Relaxed structures: Ra4S3O

In Ra4S3O, every Ra atom was replaced by Sr or Ba. Each began in the structure of Ra4S3O, and the atoms and the lattice relaxed within its symmetry.

Ra4S3O (C2/m), relaxed in r2SCAN+rVV10:
{"group": "C2/m", "cell": {"a": 17.059, "b": 4.334, "c": 7.581, "beta": 115.88}, "sites": [["O", "2a", 0, 0, 0], ["Ra", "4i", 0.1143, 0.5, 0.2631], ["Ra", "4i", 0.1203, 0, 0.8071], ["S", "2d", 0, 0.5, 0.5], ["S", "4i", 0.2462, 0.5, 0.741]]}

Sr4S3O (C2/m), relaxed in PBEsol:
{"group": "C2/m", "cell": {"a": 15.591, "b": 3.952, "c": 6.917, "beta": 115.87}, "sites": [["O", "2a", 0, 0, 0], ["S", "2d", 0, 0.5, 0.5], ["S", "4i", 0.2487, 0.5, 0.7447], ["Sr", "4i", 0.1135, 0.5, 0.2628], ["Sr", "4i", 0.1216, 0, 0.8053]]}

Sr4S3O (C2/m), relaxed in r2SCAN+rVV10:
{"group": "C2/m", "cell": {"a": 15.738, "b": 3.977, "c": 6.964, "beta": 115.89}, "sites": [["O", "2a", 0, 0, 0], ["S", "2d", 0, 0.5, 0.5], ["S", "4i", 0.2493, 0.5, 0.7451], ["Sr", "4i", 0.1129, 0.5, 0.2617], ["Sr", "4i", 0.122, 0, 0.8048]]}

Ba4S3O (C2/m), relaxed in PBEsol:
{"group": "C2/m", "cell": {"a": 16.412, "b": 4.172, "c": 7.299, "beta": 115.92}, "sites": [["Ba", "4i", 0.1143, 0.5, 0.2634], ["Ba", "4i", 0.1205, 0, 0.8068], ["O", "2a", 0, 0, 0], ["S", "2d", 0, 0.5, 0.5], ["S", "4i", 0.2466, 0.5, 0.7422]]}

Ba4S3O (C2/m), relaxed in r2SCAN+rVV10:
{"group": "C2/m", "cell": {"a": 16.592, "b": 4.208, "c": 7.355, "beta": 115.8}, "sites": [["Ba", "4i", 0.1141, 0.5, 0.2627], ["Ba", "4i", 0.1205, 0, 0.8069], ["O", "2a", 0, 0, 0], ["S", "2d", 0, 0.5, 0.5], ["S", "4i", 0.2469, 0.5, 0.7424]]}

Ba4S3O (C2/m), held on the lattice of Ra4S3O, relaxed in r2SCAN:
{"group": "C2/m", "cell": {"a": 17.151, "b": 4.366, "c": 7.637, "beta": 115.92}, "sites": [["Ba", "4i", 0.113, 0.5, 0.2608], ["Ba", "4i", 0.1228, 0, 0.8015], ["O", "2a", 0, 0, 0], ["S", "2d", 0, 0.5, 0.5], ["S", "4i", 0.2495, 0, 0.2496]]}

Ba4S3O (C2/m), held on the lattice of Ra4S3O, relaxed in PBEsol:
{"group": "C2/m", "cell": {"a": 16.882, "b": 4.299, "c": 7.527, "beta": 116.0}, "sites": [["Ba", "4i", 0.1146, 0.5, 0.2647], ["Ba", "4i", 0.1214, 0, 0.8042], ["O", "2a", 0, 0, 0], ["S", "2d", 0, 0.5, 0.5], ["S", "4i", 0.249, 0.5, 0.7475]]}

Ba4S3O (C2/m), held on the lattice of Ra4S3O, relaxed in r2SCAN+rVV10:
{"group": "C2/m", "cell": {"a": 17.061, "b": 4.333, "c": 7.579, "beta": 115.86}, "sites": [["Ba", "4i", 0.1134, 0.5, 0.2619], ["Ba", "4i", 0.1222, 0, 0.8029], ["O", "2a", 0, 0, 0], ["S", "2d", 0, 0.5, 0.5], ["S", "4i", 0.2496, 0.5, 0.7484]]}
